Relaxed structures from a DFT study of the ligand transfer O* + Hacac → O-H* + acac*, which hands acac to a top Al atom (originally bonded to 3 O) on bare α-Al2O3(0001)

They can include metastable forms and reference structures, such as a clean host or a free molecule. Learned potentials proposed many of the starting structures, and made any amorphous part.

A slab (Al56C5H8O86), relaxed in r2SCAN+rVV10 with the first 35 atoms held:
155
Lattice="12.5758 0 0 -6.2879 10.891 0 0 0 27.5" pbc="T T F"
Al 0.001 0 6
Al 8.085 1.556 6
Al 3.594 3.112 6
Al -0.897 4.668 6
Al 7.187 6.224 6
Al 2.696 7.78 6
Al -1.796 9.335 6
O 11.002 0.59 6.137
O 1.299 1.069 6.137
O 3.871 1.453 6.137
O 6.511 2.146 6.137
O 9.383 2.625 6.137
O -0.621 3.009 6.137
O 2.019 3.702 6.137
O 4.892 4.181 6.137
O 7.464 4.565 6.137
O -2.472 5.258 6.137
O 0.401 5.737 6.137
O 2.972 6.121 6.137
O 5.612 6.814 6.137
O -4.091 7.293 6.137
O -1.519 7.677 6.137
O 1.121 8.369 6.137
O 3.994 8.848 6.137
O 6.565 9.233 6.137
O -3.37 9.925 6.137
O -0.498 10.404 6.137
O 2.074 10.789 6.137
Al 5.391 1.038 7.002
Al 0.899 2.594 7.002
Al 8.984 4.149 7.002
Al 4.492 5.705 7.002
Al 0.001 7.261 7.002
Al -4.491 8.817 7.002
Al 3.594 10.373 7.002
Al 2.696 0.521 7.285
Al 10.779 2.078 7.286
Al 6.29 3.63 7.281
Al 1.798 5.186 7.286
Al -2.694 6.74 7.28
Al 5.388 8.297 7.282
Al 0.9 9.854 7.284
O 4.273 0.058 8.286
O 6.795 0.555 8.281
O 9.597 0.924 8.279
O -0.218 1.621 8.291
O 2.297 2.119 8.288
O 5.099 2.482 8.275
O 7.872 3.169 8.271
O 10.389 3.672 8.281
O 0.607 4.049 8.296
O 3.372 4.729 8.281
O 5.885 5.228 8.264
O 8.7 5.61 8.269
O -1.107 6.29 8.279
O 1.401 6.785 8.282
O 4.202 7.16 8.28
O 6.975 7.847 8.271
O -3.084 8.347 8.282
O -0.284 8.714 8.282
O 2.483 9.391 8.288
O 5.002 9.895 8.293
O -4.781 10.273 8.288
Al 7.18 6.217 9.146
Al 0.001 0.009 9.19
Al 8.091 1.557 9.171
Al 3.596 3.113 9.178
Al -0.906 4.676 9.19
Al 2.697 7.769 9.183
Al -1.788 9.333 9.183
Al 5.387 1.034 9.577
Al 0.891 2.605 9.591
Al 8.99 4.146 9.605
Al 4.491 5.702 9.6
Al 0.005 7.258 9.569
Al -4.49 8.82 9.556
Al 3.596 10.368 9.577
O 7.46 4.783 10.411
O 5.796 6.713 10.443
O 8.385 0.09 10.489
O 11.166 0.464 10.506
O 1.105 0.987 10.49
O 3.882 1.656 10.485
O 6.681 2.023 10.462
O 9.2 2.511 10.454
O -0.618 3.22 10.51
O 2.186 3.594 10.499
O 4.702 4.067 10.452
O -2.276 5.153 10.452
O 0.218 5.666 10.51
O 2.98 6.334 10.474
O 8.305 7.227 10.471
O -1.495 7.879 10.485
O 1.284 8.245 10.496
O 3.815 8.754 10.497
O 6.598 9.429 10.506
O -3.214 9.803 10.501
O -0.688 10.311 10.479
Al 6.305 3.629 11.425
Al 2.695 0.534 11.491
Al 10.746 2.109 11.514
Al 1.81 5.189 11.499
Al -2.698 6.721 11.46
Al 5.393 8.269 11.475
Al 0.904 9.856 11.483
Al 7.198 6.201 11.698
Al 12.565 0.013 11.78
Al 8.089 1.579 11.753
Al 3.609 3.133 11.765
Al -0.941 4.659 11.792
Al 2.718 7.757 11.772
Al -1.794 9.335 11.774
O 6.068 5.096 12.528
O 8.714 5.783 12.536
Al -4.497 8.813 12.542
O 6.972 0.453 12.614
O 9.596 1.148 12.635
O -0.414 1.54 12.641
O 2.479 2.019 12.629
O 5.124 2.706 12.627
O 7.686 3.097 12.572
O 0.608 4.261 12.64
O 3.23 4.653 12.647
O -1.304 6.203 12.636
O 1.595 6.664 12.642
Al 0.017 7.26 12.601
O 4.235 7.331 12.641
O 6.787 7.714 12.617
O -2.917 8.215 12.618
O -0.271 8.924 12.622
O 2.303 9.288 12.624
O 5.17 9.766 12.64
Al 3.591 10.377 12.65
O -4.771 10.483 12.625
O -2.193 10.865 12.628
Al 5.397 1.044 12.726
Al 0.897 2.602 12.728
O 10.477 3.596 12.664
Al 4.536 5.691 12.983
Al 8.903 4.17 13.113
H 6.265 4.967 14.55
H -2.341 6.442 14.566
H 5.103 8.264 14.727
O 8.172 4.629 14.831
O 5.564 5.593 14.882
C 8.473 5.728 15.402
C 6.15 6.641 15.493
C -2.675 6.085 15.554
C 5.237 7.777 15.704
H -2.082 5.198 15.784
C 7.481 6.659 15.815
H 4.254 7.434 16.034
H -2.508 6.87 16.288
H 7.83 7.553 16.312
H 5.65 8.493 16.41

A slab (Al56C5H8O86), relaxed in r2SCAN+rVV10 with the first 35 atoms held:
155
Lattice="12.5758 0 0 -6.2879 10.891 0 0 0 27.5" pbc="T T F"
Al 0.001 0 6
Al 8.085 1.556 6
Al 3.594 3.112 6
Al -0.897 4.668 6
Al 7.187 6.224 6
Al 2.696 7.78 6
Al -1.796 9.335 6
O 11.002 0.59 6.137
O 1.299 1.069 6.137
O 3.871 1.453 6.137
O 6.511 2.146 6.137
O 9.383 2.625 6.137
O -0.621 3.009 6.137
O 2.019 3.702 6.137
O 4.892 4.181 6.137
O 7.464 4.565 6.137
O -2.472 5.258 6.137
O 0.401 5.737 6.137
O 2.972 6.121 6.137
O 5.612 6.814 6.137
O -4.091 7.293 6.137
O -1.519 7.677 6.137
O 1.121 8.369 6.137
O 3.994 8.848 6.137
O 6.565 9.233 6.137
O -3.37 9.925 6.137
O -0.498 10.404 6.137
O 2.074 10.789 6.137
Al 5.391 1.038 7.002
Al 0.899 2.594 7.002
Al 8.984 4.149 7.002
Al 4.492 5.705 7.002
Al 0.001 7.261 7.002
Al -4.491 8.817 7.002
Al 3.594 10.373 7.002
Al 2.696 0.52 7.284
Al 10.779 2.076 7.282
Al 6.292 3.63 7.286
Al 1.796 5.188 7.284
Al -2.694 6.74 7.28
Al 5.388 8.299 7.283
Al 0.9 9.853 7.287
O 4.277 0.06 8.293
O 6.793 0.564 8.294
O 9.597 0.928 8.281
O -0.211 1.614 8.279
O 2.307 2.114 8.286
O 5.102 2.49 8.292
O 7.866 3.169 8.284
O 10.384 3.667 8.267
O 0.614 4.04 8.271
O 3.376 4.729 8.287
O 5.883 5.23 8.274
O 8.69 5.606 8.273
O -1.108 6.292 8.266
O 1.408 6.787 8.283
O 4.199 7.158 8.286
O 6.967 7.841 8.28
O -3.092 8.346 8.277
O -0.282 8.719 8.282
O 2.483 9.4 8.281
O 5.001 9.893 8.287
O -4.78 10.269 8.285
Al -0.9 4.671 9.148
Al -0.002 0.006 9.184
Al 8.098 1.555 9.192
Al 3.593 3.114 9.187
Al 7.179 6.215 9.165
Al 2.692 7.788 9.185
Al -1.79 9.326 9.177
Al 5.4 1.041 9.581
Al 0.9 2.592 9.578
Al 8.978 4.144 9.606
Al 4.483 5.706 9.575
Al 0.008 7.256 9.601
Al -4.494 8.821 9.554
Al 3.593 10.373 9.584
O 7.45 4.784 10.445
O -2.282 5.15 10.414
O 0.227 5.622 10.444
O 8.382 0.1 10.496
O 11.177 0.471 10.485
O 1.116 0.977 10.48
O 3.898 1.654 10.501
O 6.681 2.036 10.517
O 9.193 2.513 10.462
O -0.607 3.203 10.462
O 2.19 3.58 10.485
O 4.705 4.102 10.498
O 2.983 6.324 10.501
O 5.767 6.698 10.484
O 8.295 7.226 10.474
O -1.513 7.896 10.455
O 1.303 8.262 10.477
O 3.806 8.761 10.489
O 6.593 9.428 10.499
O -3.216 9.798 10.503
O -0.68 10.318 10.502
Al -2.688 6.716 11.428
Al 2.696 0.52 11.493
Al 10.768 2.09 11.479
Al 6.327 3.647 11.509
Al 1.77 5.193 11.482
Al 5.377 8.293 11.489
Al 0.907 9.851 11.494
Al -0.91 4.65 11.699
Al 7.195 6.205 11.736
Al -0.001 0.008 11.77
Al 8.104 1.599 11.794
Al 3.598 3.121 11.77
Al 2.663 7.777 11.776
Al -1.779 9.312 11.763
O 8.716 5.786 12.536
O -1.293 6.175 12.534
Al -4.482 8.809 12.534
O 6.979 0.457 12.636
Al 5.396 1.046 12.646
O 9.617 1.145 12.64
O -0.4 1.53 12.626
O 2.478 2.007 12.632
O 5.126 2.713 12.635
O -2.027 3.568 12.576
O 0.599 4.258 12.621
O 3.171 4.639 12.629
O 6.067 5.127 12.633
Al 4.479 5.706 12.643
O 1.533 6.677 12.64
O 4.197 7.369 12.631
O 6.79 7.73 12.619
O -2.9 8.203 12.626
O 2.289 9.302 12.646
O 5.171 9.78 12.627
O -4.764 10.476 12.62
O -2.184 10.846 12.632
Al 0.899 2.6 12.729
O 7.75 3.139 12.66
O -0.274 8.891 12.651
Al 3.593 10.372 12.713
Al -0.035 7.237 12.985
Al 9.05 4.197 13.107
H -1.341 5.92 14.526
O 9.57 4.892 14.832
H 6.999 6.415 14.777
O -0.887 6.724 14.898
H -1.203 9.365 14.907
H 7.081 4.72 15.275
C 8.912 5.822 15.392
C 7.434 5.723 15.51
C -1.792 7.471 15.562
C -3.045 7.018 15.863
C -1.303 8.829 15.86
H -0.309 8.788 16.311
H -3.684 7.719 16.382
H 7.1 6.035 16.501
H -1.99 9.367 16.507

A slab (Al56C5H8O86), relaxed in r2SCAN+rVV10 with the first 35 atoms held:
155
Lattice="12.5758 0 0 -6.2879 10.891 0 0 0 27.5" pbc="T T F"
Al 0.001 0 6
Al 8.085 1.556 6
Al 3.594 3.112 6
Al -0.897 4.668 6
Al 7.187 6.224 6
Al 2.696 7.78 6
Al -1.796 9.335 6
O 11.002 0.59 6.137
O 1.299 1.069 6.137
O 3.871 1.453 6.137
O 6.511 2.146 6.137
O 9.383 2.625 6.137
O -0.621 3.009 6.137
O 2.019 3.702 6.137
O 4.892 4.181 6.137
O 7.464 4.565 6.137
O -2.472 5.258 6.137
O 0.401 5.737 6.137
O 2.972 6.121 6.137
O 5.612 6.814 6.137
O -4.091 7.293 6.137
O -1.519 7.677 6.137
O 1.121 8.369 6.137
O 3.994 8.848 6.137
O 6.565 9.233 6.137
O -3.37 9.925 6.137
O -0.498 10.404 6.137
O 2.074 10.789 6.137
Al 5.391 1.038 7.002
Al 0.899 2.594 7.002
Al 8.984 4.149 7.002
Al 4.492 5.705 7.002
Al 0.001 7.261 7.002
Al -4.491 8.817 7.002
Al 3.594 10.373 7.002
Al 2.696 0.519 7.284
Al 10.778 2.076 7.28
Al 6.29 3.631 7.282
Al 1.799 5.188 7.283
Al -2.696 6.74 7.286
Al 5.389 8.298 7.286
Al 0.901 9.854 7.283
O 4.271 0.058 8.287
O 6.785 0.561 8.271
O 9.597 0.926 8.266
O -0.208 1.619 8.276
O 2.301 2.118 8.284
O 5.096 2.489 8.279
O 7.864 3.177 8.267
O 10.39 3.676 8.272
O 0.613 4.051 8.28
O 3.375 4.728 8.285
O 5.887 5.229 8.28
O 8.694 5.607 8.284
O -1.105 6.294 8.275
O 1.406 6.788 8.287
O 4.206 7.154 8.281
O 6.975 7.839 8.294
O -3.087 8.339 8.293
O -0.286 8.715 8.288
O 2.48 9.391 8.283
O 4.999 9.889 8.282
O -4.779 10.268 8.291
Al 8.088 1.557 9.147
Al 12.569 0.002 9.175
Al 3.598 3.113 9.182
Al -0.902 4.676 9.164
Al 7.179 6.213 9.192
Al 2.706 7.778 9.185
Al -1.793 9.335 9.188
Al 5.387 1.038 9.578
Al 0.905 2.595 9.563
Al 8.981 4.157 9.606
Al 4.494 5.706 9.583
Al 0.007 7.267 9.573
Al -4.492 8.806 9.58
Al 3.588 10.37 9.6
O 8.349 0.105 10.444
O 9.193 2.515 10.413
O -2.276 5.161 10.446
O 11.189 0.477 10.456
O 1.112 0.99 10.497
O 3.88 1.657 10.482
O 6.67 2.036 10.461
O -0.591 3.211 10.467
O 2.182 3.584 10.491
O 4.703 4.089 10.484
O 7.461 4.786 10.461
O 0.223 5.663 10.489
O 2.993 6.328 10.488
O 5.778 6.695 10.495
O 8.306 7.2 10.517
O -1.489 7.875 10.504
O 1.291 8.258 10.504
O 3.811 8.746 10.478
O 6.583 9.432 10.503
O -3.211 9.798 10.503
O -0.69 10.317 10.485
Al 10.754 2.087 11.425
Al 2.694 0.519 11.491
Al 6.306 3.633 11.478
Al 1.802 5.197 11.487
Al -2.701 6.698 11.51
Al 5.386 8.292 11.494
Al 0.919 9.875 11.484
Al 8.075 1.576 11.698
Al -0.916 4.664 11.735
Al 12.552 0 11.757
Al 3.599 3.111 11.766
Al 7.214 6.185 11.794
Al 2.712 7.81 11.778
Al -1.789 9.327 11.773
O 9.588 1.147 12.532
O -2.043 3.561 12.538
O 6.981 0.465 12.62
O -0.426 1.522 12.631
O 2.47 2.002 12.624
Al 0.887 2.593 12.612
O 5.116 2.694 12.624
O 7.694 3.083 12.574
O 0.608 4.259 12.616
O 3.191 4.634 12.627
O 6.065 5.103 12.639
O -1.285 6.181 12.639
O 1.593 6.683 12.629
Al 0.011 7.27 12.616
O 4.22 7.371 12.646
O 6.789 7.731 12.635
O -2.907 8.206 12.635
Al -4.485 8.808 12.635
O -0.261 8.937 12.629
O 2.326 9.341 12.642
O 5.149 9.798 12.649
O -4.785 10.474 12.633
O -2.197 10.855 12.632
Al 5.395 1.035 12.725
Al 4.492 5.706 12.711
O 8.725 5.721 12.658
Al 3.598 10.418 12.973
Al 8.987 4.066 13.108
H 9.438 1.382 14.544
H -1.413 5.262 14.643
O 9.318 3.298 14.836
H 6.149 10.546 14.849
O 9.935 0.599 14.907
C 10.434 3.458 15.431
C 11.033 1.038 15.539
C -1.647 4.841 15.634
C 5.723 10.86 15.811
C -1.346 2.359 15.85
H -2.445 5.46 16.048
H 5.229 9.987 16.242
H -0.758 4.89 16.259
H -0.428 2.59 16.37
H 0.233 0.314 16.463
